Relaxed surfaces of Y2Si4Ru2CaSrCo2 (P4mm)

Miller indices refer to the conventional cell with roughly a = 4.0 Å, c = 15.2 Å. A slab's termination, or an adsorbate's site, needn't be the most stable one. Unless it was free, the lattice is the bulk crystal's, which may come from another functional.

A (001) slab (1 Ca, 2 Co, 2 Ru, 4 Si, 1 Sr and 2 Y atoms, net moment 1.5 μB), relaxed in r2SCAN with the first 4 atoms held:
12
Lattice="4.126 0 0 0 4.126 0 0 0 26.9405" pbc="T T F"
Co 2.063 0 12.308
Co 0 2.063 12.308
Si 2.063 2.063 13.391
Y 0 0 14.557
Sr 0 0 7.715
Y 2.063 2.063 10.328
Si 0 0 11.225
Si 2.063 2.063 15.874
Ru 2.063 0 17.011
Ru 0 2.063 17.011
Si 0 0 18.153
Ca 2.063 2.063 19.237
